Relaxed point defects in InZnAlS4 (P21/m)

Each is one defect in a periodic cell, named by the atoms that it adds and removes. Nearby atoms may have rearranged, and its site needn't be the most stable one. Unless it was free, the lattice is the bulk crystal's, which may come from another functional.

Zn in place of one S atom (Al8In8S31Zn9, charge -1, atomic moments summing to 0.6 μB), loosely relaxed in r2SCAN+rVV10:
56
Lattice="6.5296 -7.5182 0.0085 6.5296 7.5182 0.0085 -0.0476 0 12.1519" pbc="T T T"
S 10.443 -2.761 1.447
S 6.888 -4.7 1.521
S 3.876 0.911 1.521
S 3.849 -2.795 1.607
S 7.053 -1.017 1.609
S 10.358 0.933 1.605
S 7.03 2.823 1.603
S 7.066 6.611 1.627
Zn 2.698 2.852 1.87
Zn 9.291 -0.971 2.349
Al 5.986 0.897 2.282
Zn 9.279 2.836 2.324
Al 5.972 4.726 2.284
Al 5.921 -6.586 2.362
Zn 2.78 -0.917 2.419
Al 5.924 -2.83 2.457
S 8.939 -4.45 4.24
S 6.02 0.777 4.538
S 5.969 4.713 4.593
S 5.995 -6.602 4.664
S 5.894 -2.731 4.749
S 9.25 -0.913 4.709
S 9.165 2.821 4.693
S 2.731 -0.954 4.765
In 4.618 2.71 5.307
In 1.834 1.114 5.869
In 4.847 -4.697 6.026
In 8.154 -2.785 6.074
In 8.134 0.948 6.115
In 11.355 -0.98 6.217
In 8.134 4.664 6.169
In 4.677 -0.759 6.74
S 7.072 -4.716 7.497
S 10.335 -2.987 7.494
S 10.325 0.946 7.525
S 6.826 2.702 7.519
S 7.103 6.618 7.51
S 3.711 -3.02 7.612
S 7.193 -0.984 7.63
Zn 4.029 1.756 7.635
Al 7.106 -4.744 9.812
Al 7.089 2.74 9.801
Al 7.102 6.53 9.8
Zn 10.248 -2.868 9.853
Al 7.152 -0.99 9.911
Zn 3.789 0.872 9.875
Zn 10.263 0.899 9.877
Zn 3.713 -2.897 9.95
S 6.014 -6.622 10.516
S 6.012 -2.874 10.534
S 6.011 4.649 10.493
S 2.645 -0.977 10.63
S 6.052 0.871 10.64
S 9.231 -0.992 10.697
S 9.142 2.741 10.688
S 2.627 2.778 10.689

Zn in place of one S atom (Al8In8S31Zn9, charge -3, atomic moments summing to 0.7 μB), loosely relaxed in r2SCAN+rVV10:
56
Lattice="6.5296 -7.5182 0.0085 6.5296 7.5182 0.0085 -0.0476 0 12.1519" pbc="T T T"
S 10.459 -2.752 1.444
S 6.884 -4.723 1.542
S 7.08 -1.056 1.53
S 3.9 0.915 1.491
S 7.063 2.862 1.54
S 3.871 -2.807 1.561
S 10.366 0.932 1.63
S 7.04 6.62 1.617
Zn 2.711 2.865 1.913
Al 6.043 0.9 2.175
Zn 9.292 2.85 2.333
Al 5.977 4.727 2.308
Al 5.92 -6.59 2.434
Al 5.935 -2.837 2.443
Zn 9.291 -0.979 2.364
Zn 2.783 -0.929 2.375
S 8.987 -4.533 4.258
S 6.184 0.74 4.381
S 5.965 4.667 4.588
S 5.98 -6.62 4.713
S 5.92 -2.758 4.718
S 2.671 -1.02 4.661
S 9.251 -0.965 4.712
S 9.19 2.792 4.68
In 4.701 2.541 5.328
In 4.839 -4.681 6.051
In 8.184 -2.884 6.072
In 8.155 0.922 6.13
In 1.846 1.023 6.063
In 8.163 4.673 6.124
In 11.329 -1.046 6.239
In 4.707 -0.664 6.629
S 10.325 -3.042 7.533
S 10.335 0.936 7.529
S 6.974 2.742 7.524
S 7.019 6.529 7.544
S 6.932 -4.609 7.589
S 3.705 -2.97 7.585
S 7.274 -1.001 7.631
Zn 3.929 1.751 7.626
Zn 3.694 0.993 9.815
Al 7.105 2.755 9.794
Al 7.069 6.529 9.814
Al 7.051 -4.672 9.861
Zn 10.193 -2.857 9.864
Zn 3.696 -2.842 9.904
Al 7.145 -0.951 9.893
Zn 10.257 0.929 9.869
S 5.993 -6.603 10.532
S 5.986 4.641 10.511
S 5.968 -2.795 10.588
S 2.613 -0.935 10.626
S 6.061 0.902 10.636
S 9.221 -0.945 10.713
S 9.16 2.783 10.694
S 2.532 2.868 10.824

Zn in place of one Al atom (Al7In8S32Zn9, charge -1), loosely relaxed in r2SCAN+rVV10:
56
Lattice="6.5296 -7.5182 0.0085 6.5296 7.5182 0.0085 -0.0476 0 12.1519" pbc="T T T"
S 3.846 -2.814 1.528
S 10.396 -2.801 1.539
S 3.867 0.933 1.532
S 10.376 0.947 1.535
S 7.014 -4.696 1.618
S 7.022 -0.932 1.63
S 7.021 2.823 1.635
S 7.022 6.577 1.629
Zn 2.766 2.825 2.242
Al 5.928 -6.577 2.325
Al 5.928 -2.814 2.325
Zn 2.76 -0.936 2.293
Zn 9.291 -0.931 2.3
Al 5.937 0.942 2.349
Zn 9.292 2.826 2.302
Al 5.936 4.704 2.349
S 5.963 -6.59 4.628
S 5.962 -2.805 4.626
S 2.679 -0.921 4.649
S 2.697 2.821 4.61
S 9.208 -0.958 4.658
S 5.978 0.943 4.652
S 9.229 2.82 4.659
S 5.976 4.697 4.652
In 4.853 -4.699 6.103
In 8.172 -2.851 6.086
In 4.818 -0.939 6.099
In 11.347 -0.943 6.108
In 8.202 0.934 6.08
In 1.646 0.972 6.078
In 4.809 2.818 6.093
In 8.201 4.705 6.079
S 7.034 -4.701 7.464
S 3.797 -2.821 7.508
S 10.325 -2.824 7.519
S 7.038 -0.94 7.5
S 3.798 0.941 7.512
S 10.328 0.938 7.517
S 7.041 2.817 7.497
S 7.038 6.577 7.499
Al 7.058 -0.961 9.831
Al 7.094 2.813 9.814
Al 7.058 6.59 9.831
Zn 7.085 -4.707 9.897
Zn 10.246 -2.867 9.915
Zn 3.756 -2.807 9.899
Zn 10.277 0.912 9.911
Zn 3.714 0.982 9.906
S 6.005 0.947 10.512
S 6.009 4.682 10.512
S 5.958 -6.643 10.562
S 5.964 -2.766 10.563
S 9.146 -0.961 10.606
S 2.621 -0.931 10.59
S 9.168 2.815 10.605
S 2.68 2.818 10.699

Zn in place of one In atom (Al8In7S32Zn9, charge -1), relaxed in r2SCAN+rVV10:
56
Lattice="6.5296 -7.5182 0.0085 6.5296 7.5182 0.0085 -0.0476 0 12.1519" pbc="T T T"
S 3.847 -2.809 1.548
S 10.377 -2.83 1.556
S 7.016 -0.94 1.642
S 3.847 0.94 1.552
S 10.391 0.94 1.56
S 7.015 2.819 1.64
S 7.011 -4.701 1.655
S 7.01 6.58 1.656
Zn 9.291 -0.942 2.309
Zn 9.29 2.821 2.308
Al 5.927 -6.578 2.406
Al 5.925 -2.821 2.358
Zn 2.757 -0.939 2.355
Al 5.924 0.94 2.354
Zn 2.756 2.817 2.356
Al 5.925 4.701 2.358
S 6.037 -6.58 4.687
S 5.963 -2.794 4.659
S 9.229 -0.95 4.669
S 2.644 -0.873 4.685
S 5.977 0.939 4.657
S 2.645 2.751 4.687
S 9.231 2.833 4.668
S 5.962 4.678 4.658
In 4.874 -4.721 6.091
In 8.193 -2.86 6.073
In 4.778 -0.922 6.094
In 11.404 -0.92 6.1
Zn 1.694 0.941 6.065
In 8.19 0.944 6.071
In 4.778 2.802 6.098
In 8.192 4.741 6.073
S 7.082 -4.76 7.479
S 3.808 -2.844 7.508
S 10.338 -2.797 7.516
S 7.033 -0.948 7.499
S 3.735 0.938 7.477
S 10.317 0.939 7.516
S 7.031 2.827 7.502
S 7.081 6.632 7.482
Al 7.084 -4.706 9.763
Al 7.078 -0.945 9.802
Zn 3.714 0.929 9.811
Al 7.079 2.817 9.804
Al 7.083 6.574 9.765
Zn 3.721 -2.818 9.866
Zn 10.245 -2.835 9.875
Zn 10.264 0.933 9.878
S 6.004 -6.583 10.52
S 5.999 -2.83 10.514
S 5.989 0.936 10.51
S 5.994 4.7 10.514
S 2.62 -0.942 10.613
S 9.152 -0.944 10.624
S 2.621 2.803 10.612
S 9.155 2.812 10.623

Al in place of one S atom (Al9In8S31Zn8, charge +1), loosely relaxed in r2SCAN+rVV10:
56
Lattice="6.5296 -7.5182 0.0085 6.5296 7.5182 0.0085 -0.0476 0 12.1519" pbc="T T T"
S 3.841 -2.809 1.438
S 10.351 0.94 1.425
S 10.355 -2.848 1.47
S 6.976 -4.676 1.575
S 6.949 -0.917 1.612
S 6.946 2.781 1.612
S 6.974 6.532 1.574
S 3.796 0.934 1.673
Al 5.891 -6.588 2.213
Zn 9.257 -0.937 2.185
Zn 9.254 2.82 2.183
Zn 2.647 -1.074 2.311
Zn 2.639 2.928 2.341
Al 5.884 -2.805 2.381
Al 5.876 4.666 2.384
Al 5.975 0.93 2.527
S 5.895 -6.58 4.513
S 9.193 -0.931 4.545
S 9.201 2.797 4.543
S 2.727 -0.963 4.624
S 5.902 -2.744 4.668
S 2.752 2.816 4.662
S 5.9 4.625 4.677
S 5.867 0.95 4.781
In 1.55 0.924 5.746
In 8.159 -2.8 5.949
In 8.167 4.665 5.939
In 4.817 -4.686 5.977
In 11.34 -0.943 5.977
In 8.155 0.934 5.975
In 4.638 -0.808 6.549
In 4.672 2.742 6.603
S 7.116 -4.762 7.395
S 10.348 0.946 7.417
S 7.104 6.619 7.386
S 3.74 -3.03 7.502
S 10.252 -2.57 7.527
S 7.135 -0.976 7.492
S 7.173 2.852 7.499
Al 3.978 0.961 8.58
Al 7.129 -4.772 9.673
Al 7.168 -1.03 9.733
Al 7.175 2.898 9.741
Al 7.126 6.646 9.663
Zn 3.833 -2.957 9.807
Zn 10.357 -2.693 9.841
Zn 10.247 0.929 9.761
S 2.865 -0.738 10.124
S 5.85 0.937 10.185
S 2.861 2.624 10.154
S 6.045 -6.583 10.483
S 6.103 -2.902 10.486
S 6.11 4.772 10.484
S 9.166 -0.913 10.702
S 9.18 2.788 10.693
Zn 3.785 0.916 11.578

Al in place of one S atom (Al9In8S31Zn8, charge +3), relaxed in r2SCAN+rVV10:
56
Lattice="6.5296 -7.5182 0.0085 6.5296 7.5182 0.0085 -0.0476 0 12.1519" pbc="T T T"
S 3.838 -2.808 1.461
S 10.367 -2.832 1.477
S 10.398 0.941 1.484
S 7.025 -4.695 1.575
S 7.006 -0.92 1.572
S 7.005 2.798 1.572
S 7.02 6.567 1.577
S 3.811 0.941 1.69
Zn 9.296 -0.925 2.221
Zn 9.294 2.806 2.219
Al 5.934 -6.58 2.301
Al 5.921 -2.812 2.272
Zn 2.676 -1.059 2.324
Zn 2.678 2.941 2.34
Al 5.919 4.686 2.286
Al 6.011 0.939 2.373
S 6.003 -6.586 4.614
S 5.993 -2.857 4.588
S 9.202 -0.949 4.602
S 9.203 2.821 4.602
S 5.978 4.703 4.602
S 2.713 -0.897 4.678
S 5.938 0.935 4.683
S 2.716 2.773 4.688
In 4.818 -4.732 6.004
In 8.193 -2.811 6.021
In 4.868 -1.022 5.992
In 11.35 -0.925 6.006
In 8.227 0.935 6.033
In 8.184 4.685 6.012
In 1.646 0.937 6.087
In 4.848 2.855 6.051
S 7.047 -4.699 7.476
S 3.807 -2.83 7.457
S 10.334 -2.809 7.48
S 7.007 -0.936 7.463
S 10.339 0.932 7.491
S 7.02 2.806 7.467
S 7.046 6.573 7.474
Al 3.736 0.95 8.695
Al 7.066 -1.022 9.749
Al 7.052 -4.758 9.758
Zn 3.799 -2.923 9.805
Zn 10.329 -2.711 9.827
Al 7.072 2.897 9.752
Al 7.057 6.629 9.753
Zn 10.209 0.938 9.854
S 2.808 -0.747 10.171
S 5.759 0.941 10.179
S 2.805 2.632 10.188
S 5.986 -6.584 10.543
S 6.031 -2.879 10.544
S 6.034 4.753 10.548
S 9.105 -0.945 10.628
S 9.114 2.827 10.623
Zn 3.749 0.952 11.606

Al in place of one S atom (Al9In8S31Zn8, charge +5), loosely relaxed in r2SCAN+rVV10:
56
Lattice="6.5296 -7.5182 0.0085 6.5296 7.5182 0.0085 -0.0476 0 12.1519" pbc="T T T"
S 3.832 -2.808 1.434
S 10.359 -2.828 1.449
S 10.36 0.943 1.422
S 7.049 -4.703 1.514
S 7.016 -0.922 1.55
S 7.05 6.581 1.51
S 7.015 2.803 1.553
S 3.816 0.939 1.88
Al 5.914 -6.579 2.176
Al 5.928 -2.826 2.197
Zn 9.302 -0.921 2.212
Zn 9.303 2.808 2.213
Al 5.928 4.707 2.199
Zn 2.663 -1.101 2.346
Al 6.064 0.939 2.368
Zn 2.663 2.982 2.351
S 5.838 -6.579 4.516
S 6.047 -2.967 4.531
S 6.045 4.832 4.536
S 9.186 -0.971 4.615
S 9.189 2.843 4.616
S 2.72 -0.898 4.696
S 5.968 0.932 4.684
S 2.719 2.772 4.698
In 4.961 -1.147 5.772
In 1.403 0.936 5.777
In 4.962 3.008 5.778
In 4.779 -4.72 6.046
In 11.309 -0.93 6.05
In 8.25 0.938 6.029
In 8.206 -2.812 6.076
In 8.21 4.683 6.078
S 6.971 -0.924 7.445
S 6.97 2.798 7.449
S 7.079 -4.749 7.454
S 10.374 -2.897 7.47
S 3.846 -2.751 7.462
S 10.333 0.935 7.518
S 7.078 6.619 7.451
Al 3.761 0.931 9.335
Al 7.001 -4.785 9.735
Al 7.087 -1.091 9.714
Al 7.085 2.958 9.719
Al 7.002 6.654 9.732
Zn 3.843 -2.995 9.791
Zn 10.38 -2.648 9.797
Zn 10.193 0.937 9.883
S 2.779 -0.811 10.309
S 5.802 0.937 10.289
S 2.783 2.679 10.303
S 5.966 -6.584 10.573
S 6.038 -2.904 10.559
S 9.1 -0.959 10.623
S 9.099 2.83 10.625
S 6.041 4.776 10.561
Zn 3.73 0.946 11.867

Al in place of one S atom (Al9In8S31Zn8, charge -1), relaxed in r2SCAN+rVV10:
56
Lattice="6.5296 -7.5182 0.0085 6.5296 7.5182 0.0085 -0.0476 0 12.1519" pbc="T T T"
S 6.914 -4.803 1.513
S 3.85 -2.915 1.52
S 10.373 -2.878 1.531
S 3.861 0.819 1.479
S 6.98 6.531 1.516
S 7.027 -1.12 1.565
S 10.321 0.843 1.602
S 7.009 2.759 1.586
Zn 2.681 2.708 2.019
Zn 2.713 -1.045 2.231
Al 5.972 0.804 2.232
Al 5.893 -6.665 2.315
Zn 9.24 -1.044 2.345
Zn 9.255 2.761 2.303
Al 5.939 4.655 2.276
Al 5.911 -2.944 2.404
S 2.441 2.781 4.413
S 2.68 -1.099 4.532
S 6.012 0.613 4.476
S 5.89 -6.688 4.627
S 5.948 4.676 4.57
S 5.89 -2.855 4.667
S 9.184 -1.036 4.729
S 9.15 2.712 4.682
In 4.737 2.551 5.278
In 1.662 0.782 5.825
In 4.84 -4.711 6.035
In 8.198 4.65 6.031
In 8.043 -2.876 6.079
In 8.063 0.882 6.111
In 11.308 -1.029 6.168
In 4.235 -0.349 7.027
S 7.179 -4.849 7.499
S 3.771 -2.92 7.523
S 10.29 0.94 7.502
S 7.024 6.508 7.465
S 6.895 -0.916 7.577
S 10.198 -2.735 7.724
S 7.066 2.824 7.719
Al 4.688 2.661 7.813
Zn 3.93 1.256 9.701
Al 7.146 -4.688 9.825
Al 7.154 6.589 9.769
Zn 3.755 -2.812 9.857
Al 7.143 -0.899 9.878
Zn 10.307 0.984 9.86
Al 7.218 2.791 10.013
Zn 10.244 -2.752 10.135
S 2.776 -0.764 10.335
S 6.051 -6.585 10.481
S 6.038 -2.812 10.486
S 6.087 4.722 10.581
S 9.197 -0.831 10.743
S 6.125 0.931 10.762
S 9.297 2.85 10.778
S 2.596 2.875 10.827

Al in place of one S atom (Al9In8S31Zn8, charge -3), loosely relaxed in r2SCAN+rVV10:
56
Lattice="6.5296 -7.5182 0.0085 6.5296 7.5182 0.0085 -0.0476 0 12.1519" pbc="T T T"
S 3.895 -2.84 1.549
S 10.466 -2.762 1.465
S 7.1 -1.07 1.532
S 3.912 0.906 1.496
S 6.923 -4.727 1.571
S 7.089 2.866 1.551
S 7.033 6.63 1.589
S 10.386 0.915 1.667
Zn 2.75 2.858 1.999
Al 6.063 0.892 2.151
Zn 2.781 -0.966 2.319
Al 5.997 4.734 2.297
Al 5.95 -2.842 2.443
Zn 9.303 -0.992 2.393
Zn 9.312 2.834 2.362
Al 5.944 -6.587 2.468
S 8.981 -4.584 4.317
S 6.211 0.735 4.357
S 2.623 -1.075 4.591
S 5.975 4.68 4.579
S 6.015 -6.626 4.749
S 5.925 -2.761 4.727
S 9.247 -0.991 4.743
S 9.19 2.76 4.706
In 4.745 2.569 5.258
In 4.843 -4.703 6.069
In 8.198 -2.915 6.13
In 8.168 4.656 6.124
In 11.33 -1.041 6.239
In 1.898 0.934 6.196
In 8.147 0.899 6.178
In 4.682 -0.743 6.423
S 10.34 0.922 7.548
S 6.919 -4.609 7.619
S 10.328 -2.996 7.58
S 3.728 -2.944 7.563
S 7.228 -1.007 7.643
Al 4.127 1.703 7.555
S 7.04 2.749 7.597
S 6.986 6.481 7.563
Zn 3.795 1.102 9.84
Al 7.095 6.565 9.829
Al 7.068 -4.64 9.878
Zn 3.747 -2.786 9.88
Zn 10.231 -2.805 9.895
Al 7.171 -0.914 9.907
Zn 10.285 0.966 9.887
Al 7.174 2.797 9.86
S 6.017 -6.575 10.552
S 6.001 -2.757 10.611
S 2.67 -0.858 10.558
S 6.033 4.676 10.562
S 9.244 -0.903 10.734
S 6.124 0.944 10.709
S 9.237 2.844 10.724
S 2.56 2.906 10.818

Al in place of one S atom (Al9In8S31Zn8, charge +2, atomic moments summing to 0.6 μB), loosely relaxed in r2SCAN+rVV10:
56
Lattice="6.5296 -7.5182 0.0085 6.5296 7.5182 0.0085 -0.0476 0 12.1519" pbc="T T T"
S 3.847 -2.841 1.444
S 10.371 -2.894 1.508
S 7.021 -0.945 1.543
S 10.431 0.905 1.501
S 7.06 -4.747 1.565
S 7.007 2.781 1.556
S 7.007 6.523 1.612
S 3.823 0.912 1.669
Al 5.947 -2.853 2.21
Zn 9.31 -0.967 2.209
Zn 9.296 2.768 2.199
Zn 2.682 -1.094 2.324
Al 5.956 -6.608 2.363
Al 6.027 0.913 2.364
Zn 2.69 2.895 2.45
Al 5.914 4.643 2.356
S 6.042 -2.941 4.516
S 9.194 -0.951 4.583
S 2.689 -0.878 4.65
S 9.218 2.81 4.575
S 6.072 -6.609 4.66
S 5.947 0.932 4.652
S 5.924 4.597 4.658
S 2.742 2.739 4.774
In 4.919 -1.101 5.761
In 4.81 -4.759 6.001
In 8.225 -2.83 6.025
In 11.357 -0.942 5.951
In 8.207 0.933 6.019
In 8.169 4.702 5.954
In 1.777 0.918 6.363
In 4.786 2.699 6.397
S 3.818 -2.761 7.375
S 6.962 -0.923 7.415
S 6.965 -4.622 7.5
S 10.299 -2.708 7.522
S 10.324 0.933 7.462
S 7.158 2.847 7.496
S 6.962 6.498 7.486
Al 3.649 1.111 8.625
Zn 3.801 -2.871 9.715
Al 7.037 -0.964 9.7
Al 7.033 6.646 9.736
Al 7.013 -4.704 9.759
Zn 10.327 -2.645 9.847
Zn 10.211 0.984 9.814
Al 7.095 2.926 9.759
S 2.802 -0.684 10.099
S 5.738 0.993 10.138
S 2.768 2.699 10.204
S 5.977 -6.556 10.539
S 6.006 -2.814 10.541
S 9.07 -0.875 10.614
S 9.149 2.888 10.619
S 6.037 4.773 10.581
Zn 3.724 0.959 11.579

Al in place of one S atom (Al9In8S31Zn8, charge +4, atomic moments summing to 0.4 μB), relaxed in r2SCAN+rVV10:
56
Lattice="6.5296 -7.5182 0.0085 6.5296 7.5182 0.0085 -0.0476 0 12.1519" pbc="T T T"
S 7.042 -4.701 1.541
S 3.835 -2.815 1.456
S 10.363 -2.829 1.467
S 10.375 0.938 1.451
S 7.042 6.574 1.545
S 7.011 -0.921 1.564
S 7.012 2.798 1.566
S 3.805 0.937 1.775
Al 5.923 -6.58 2.222
Al 5.928 -2.822 2.227
Zn 9.297 -0.925 2.223
Zn 9.297 2.801 2.222
Al 5.926 4.697 2.231
Zn 2.675 -1.085 2.344
Zn 2.674 2.959 2.347
Al 6.028 0.938 2.363
S 5.889 -6.584 4.549
S 6.027 -2.927 4.554
S 9.194 -0.96 4.617
S 9.195 2.835 4.617
S 6.029 4.798 4.557
S 2.724 -0.892 4.701
S 5.949 0.936 4.682
S 2.724 2.765 4.702
In 4.939 -1.106 5.862
In 1.46 0.936 5.889
In 4.939 2.977 5.869
In 4.795 -4.726 6.036
In 11.325 -0.924 6.044
In 8.235 0.938 6.039
In 8.201 -2.812 6.057
In 8.2 4.685 6.058
S 7.066 -4.731 7.464
S 10.359 -2.86 7.472
S 3.831 -2.784 7.459
S 6.988 -0.928 7.457
S 10.332 0.935 7.51
S 6.989 2.8 7.459
S 7.066 6.601 7.465
Al 3.764 0.941 8.993
Al 7.067 -1.04 9.744
Al 7.066 2.912 9.746
Al 7.042 -4.771 9.753
Zn 3.822 -2.951 9.807
Zn 10.354 -2.69 9.821
Al 7.041 6.643 9.752
Zn 10.204 0.938 9.875
S 2.799 -0.774 10.251
S 5.776 0.936 10.261
S 2.799 2.652 10.257
S 6.038 -2.892 10.548
S 5.98 -6.582 10.556
S 9.104 -0.953 10.618
S 9.104 2.831 10.615
S 6.041 4.765 10.552
Zn 3.703 0.939 11.722

Al in place of one S atom (Al9In8S31Zn8, charge -2, atomic moments summing to 0.6 μB), loosely relaxed in r2SCAN+rVV10:
56
Lattice="6.5296 -7.5182 0.0085 6.5296 7.5182 0.0085 -0.0476 0 12.1519" pbc="T T T"
S 6.898 -4.807 1.521
S 3.858 -2.911 1.507
S 10.406 -2.85 1.482
S 3.871 0.834 1.47
S 7.002 6.537 1.535
S 7.044 -1.119 1.559
S 10.349 0.847 1.622
S 7.027 2.759 1.602
Zn 2.691 2.748 1.964
Al 5.983 0.804 2.23
Zn 2.73 -1.039 2.268
Zn 9.256 -1.044 2.349
Zn 9.283 2.766 2.32
Al 5.953 4.661 2.28
Al 5.912 -6.671 2.38
Al 5.913 -2.937 2.415
S 8.956 -4.654 4.338
S 2.704 -1.095 4.546
S 6.036 0.625 4.466
S 5.951 4.655 4.567
S 5.968 -6.667 4.671
S 5.884 -2.84 4.671
S 9.198 -1.018 4.714
S 9.137 2.716 4.678
In 4.682 2.528 5.231
In 4.832 -4.716 6.028
In 1.821 0.859 5.997
In 8.198 4.684 6.012
In 8.075 -2.884 6.059
In 8.066 0.881 6.116
In 11.318 -1.007 6.152
In 4.348 -0.431 7.035
S 7.037 -4.725 7.538
S 3.72 -2.987 7.545
S 10.279 0.93 7.504
S 6.971 6.468 7.486
S 7.052 -0.966 7.605
S 10.233 -2.777 7.686
S 7.011 2.795 7.685
Al 4.623 2.573 7.769
Zn 3.889 1.225 9.683
Al 7.088 -4.664 9.829
Zn 10.274 0.979 9.849
Al 7.122 6.583 9.756
Zn 3.741 -2.806 9.864
Al 7.157 -0.914 9.889
Al 7.183 2.791 9.968
Zn 10.236 -2.765 10.081
S 2.739 -0.772 10.362
S 6.014 -6.588 10.484
S 6.01 -2.788 10.542
S 6.064 4.715 10.582
S 6.111 0.923 10.725
S 9.206 -0.85 10.759
S 9.257 2.847 10.761
S 2.556 2.883 10.81

In in place of one S atom (Al8In9S31Zn8, charge +1), loosely relaxed in r2SCAN+rVV10:
56
Lattice="6.5296 -7.5182 0.0085 6.5296 7.5182 0.0085 -0.0476 0 12.1519" pbc="T T T"
S 10.425 -2.86 1.493
S 3.894 -2.779 1.484
S 7.089 -0.975 1.471
S 10.456 0.94 1.519
S 7.091 2.855 1.472
S 7.072 -4.699 1.636
S 3.913 0.938 1.607
S 7.074 6.581 1.628
Zn 9.347 -0.947 2.212
Al 6.145 0.941 2.217
Zn 9.347 2.827 2.214
Al 5.973 -2.799 2.318
Al 5.975 4.682 2.312
Al 5.984 -6.579 2.381
Zn 2.762 -1.011 2.39
Zn 2.763 2.889 2.386
S 6.148 0.941 4.455
S 5.96 -2.753 4.616
S 9.222 -0.985 4.585
S 9.222 2.859 4.587
S 5.964 4.636 4.612
S 5.948 -6.583 4.678
S 2.699 -0.833 4.705
S 2.7 2.709 4.702
In 4.771 -4.628 6.029
In 8.182 -2.868 5.993
In 11.298 -1.02 6.041
In 8.262 0.936 6.014
In 8.181 4.742 5.995
In 4.895 -0.729 6.077
In 4.896 2.612 6.059
In 1.491 0.939 6.257
S 6.848 -4.544 7.53
S 10.292 -2.954 7.468
S 3.76 -2.703 7.458
S 7.145 -0.943 7.467
S 10.349 0.936 7.468
S 7.134 2.808 7.464
S 6.848 6.417 7.53
In 3.424 0.932 8.32
Al 7.07 -0.986 9.749
Al 7.07 2.853 9.746
Al 6.986 -4.705 9.793
Zn 3.756 -2.917 9.778
Zn 10.284 -2.736 9.79
Zn 10.2 0.936 9.81
Al 6.985 6.574 9.792
S 5.816 0.935 10.216
S 2.695 -0.83 10.285
S 2.694 2.698 10.293
S 5.953 -6.582 10.542
S 5.977 -2.818 10.572
S 9.123 -0.942 10.625
S 9.123 2.812 10.625
S 5.976 4.686 10.571
Zn 3.735 0.936 11.499

In in place of one S atom (Al8In9S31Zn8, charge +3), relaxed in r2SCAN+rVV10:
56
Lattice="6.5296 -7.5182 0.0085 6.5296 7.5182 0.0085 -0.0476 0 12.1519" pbc="T T T"
S 3.84 -2.811 1.463
S 10.37 -2.825 1.476
S 10.377 0.941 1.474
S 7.033 -4.698 1.558
S 7.01 -0.927 1.575
S 7.011 2.809 1.574
S 7.03 6.579 1.553
S 3.823 0.938 1.679
Zn 9.295 -0.927 2.234
Zn 9.295 2.812 2.232
Al 5.923 -6.577 2.255
Al 5.926 -2.821 2.259
Zn 2.687 -1.049 2.31
Zn 2.693 2.928 2.314
Al 5.926 4.701 2.259
Al 6.016 0.941 2.351
S 5.927 -6.581 4.577
S 6.011 -2.888 4.581
S 9.197 -0.953 4.619
S 9.195 2.83 4.62
S 6.013 4.77 4.582
S 2.717 -0.903 4.671
S 5.943 0.937 4.667
S 2.714 2.778 4.672
In 4.903 -1.056 5.929
In 1.53 0.936 5.94
In 4.904 2.934 5.92
In 4.803 -4.719 6.04
In 8.222 0.937 6.05
In 8.199 -2.813 6.066
In 11.331 -0.924 6.053
In 8.199 4.689 6.068
S 7.055 -4.718 7.478
S 3.824 -2.8 7.477
S 10.353 -2.846 7.484
S 7.003 -0.933 7.477
S 10.332 0.938 7.505
S 6.999 2.804 7.473
S 7.055 6.59 7.482
In 3.739 0.932 8.453
Al 7.054 -4.752 9.789
Al 7.069 -0.998 9.787
Al 7.072 2.866 9.784
Al 7.055 6.615 9.791
Zn 3.79 -2.9 9.855
Zn 10.323 -2.752 9.864
Zn 10.226 0.931 9.875
S 2.758 -0.811 10.287
S 5.835 0.935 10.301
S 2.757 2.677 10.288
S 6.028 -2.868 10.546
S 5.983 -6.586 10.555
S 9.127 -0.957 10.617
S 9.129 2.819 10.615
S 6.028 4.731 10.551
Zn 3.734 0.938 11.579

In in place of one S atom (Al8In9S31Zn8, charge +5), relaxed in r2SCAN+rVV10:
56
Lattice="6.5296 -7.5182 0.0085 6.5296 7.5182 0.0085 -0.0476 0 12.1519" pbc="T T T"
S 6.945 -4.717 1.516
S 3.742 -2.833 1.477
S 10.27 -2.807 1.484
S 10.248 0.939 1.513
S 6.939 6.596 1.515
S 6.934 -0.927 1.621
S 6.932 2.808 1.62
S 3.742 0.936 1.683
Al 5.821 -6.577 2.205
Al 5.848 -2.842 2.195
Zn 2.587 -1.051 2.246
Al 5.845 4.72 2.196
Zn 9.199 -0.933 2.286
Zn 9.197 2.812 2.286
Zn 2.596 2.925 2.251
Al 5.932 0.94 2.377
S 5.733 -6.58 4.544
S 5.957 -2.992 4.528
S 5.957 4.871 4.529
S 2.597 -0.886 4.615
S 2.599 2.759 4.617
S 9.012 -0.91 4.715
S 5.847 0.941 4.738
S 9.01 2.785 4.715
In 4.81 -1.177 5.701
In 4.808 3.059 5.709
In 1.325 0.937 5.822
In 8.122 -2.855 6.025
In 8.121 4.731 6.03
In 4.667 -4.731 6.053
In 11.196 -0.91 6.066
In 8.083 0.941 6.254
S 7.039 -4.704 7.434
S 10.3 -2.863 7.447
S 3.777 -2.771 7.429
S 7.036 6.582 7.437
S 10.289 0.942 7.565
S 6.688 -0.788 7.692
S 6.689 2.676 7.697
In 4.813 0.945 8.795
Al 7.334 -4.763 9.708
Al 0.804 -0.873 9.702
Zn 4.108 -2.914 9.808
Zn 10.641 -2.719 9.831
Zn 10.5 0.943 9.947
Al 7.335 -1.019 9.968
Al 7.335 2.901 9.973
S 3.131 -0.748 10.057
S 3.134 2.633 10.062
S 6.293 -6.576 10.542
S 6.308 -2.93 10.599
S 9.431 -0.976 10.641
S 9.434 2.863 10.637
S 6.311 4.813 10.606
S 6.282 0.94 10.815
Zn 3.732 0.939 11.609
